Relaxed surfaces of NbMgO3 (P-1)

Miller indices refer to the conventional cell with roughly a = 5.6 Å, b = 5.6 Å, c = 5.6 Å, alpha = 55.2°, beta = 55.2°, gamma = 55.2°. A slab's termination, or an adsorbate's site, needn't be the most stable one. Unless it was free, the lattice is the bulk crystal's, which may come from another functional.

A (111) slab (6 Mg, 6 Nb and 18 O atoms), relaxed in r2SCAN:
30
Lattice="5.0829 0 0 2.509 4.5118 0 0 0 28.6913" pbc="T T F"
Mg 2.36 3.579 7.909
O 3.268 1.969 8.158
O 0.678 0.709 8.366
O 5.613 3.508 8.398
Nb 2.51 0.551 9.359
Nb 4.75 1.895 9.605
O 4.121 3.444 10.625
O 1.553 1.695 10.691
O 3.985 0.394 10.795
Mg 2.342 3.328 11.649
Mg 2.376 0.313 12.228
O 5.825 3.252 13.056
O 0.579 0.165 13.213
O 3.138 1.971 13.162
Nb 5.026 1.734 14.133
Nb 2.172 3.072 14.559
O 4.11 0.129 15.478
O 4.06 2.835 15.529
O 1.374 1.554 15.636
Mg 4.822 4.493 16.463
Mg 4.857 1.479 17.042
O 3.213 4.412 17.896
O 5.645 3.111 18
O 3.078 1.362 18.066
Nb 2.448 2.911 19.086
Nb 4.688 4.255 19.332
O 1.585 1.298 20.293
O 6.52 4.097 20.325
O 3.93 2.837 20.533
Mg 4.838 1.227 20.782

A (121) slab (8 Mg, 8 Nb and 24 O atoms), relaxed in r2SCAN:
40
Lattice="5.0829 0 0 -0.0897 7.4531 0 0 0 26.6179" pbc="T T F"
O 0.845 5.968 7.462
O 1.795 1.403 8.357
O 3.217 5.237 8.374
Nb 2.14 6.986 8.585
Mg 2.39 3.429 8.804
Nb -0.052 5.724 9.14
Mg 0.069 1.764 9.366
O 4.221 0.012 9.543
O 0.599 3.829 9.489
O 3.461 2.678 10.298
O 1.473 6.448 10.411
O 0.742 1.76 11.283
O 4.196 5.331 11.302
Nb 4.843 3.559 11.564
Mg 4.945 7.334 11.595
Nb 2.627 2.237 12.135
Mg 2.4 5.851 12.094
O 3.246 0.434 12.439
O 1.656 3.973 12.45
O 0.832 6.691 13.234
O 4.061 3.084 13.384
O 1.737 1.888 14.179
O 3.238 5.802 14.168
Nb 2.356 0.086 14.483
Mg 2.493 3.924 14.523
Mg 5.031 2.442 15.023
Nb 0.051 6.216 15.054
O 4.242 0.563 15.335
O 0.697 4.445 15.316
O 3.42 3.327 16.207
O 1.433 7.097 16.32
O 0.762 2.31 17.074
O 4.295 5.947 17.129
Mg 4.914 0.558 17.252
Nb 4.946 4.051 17.478
Mg 2.504 6.346 17.813
Nb 2.754 2.789 18.033
O 1.676 4.539 18.244
O 3.189 0.919 18.261
O 4.049 3.807 19.156
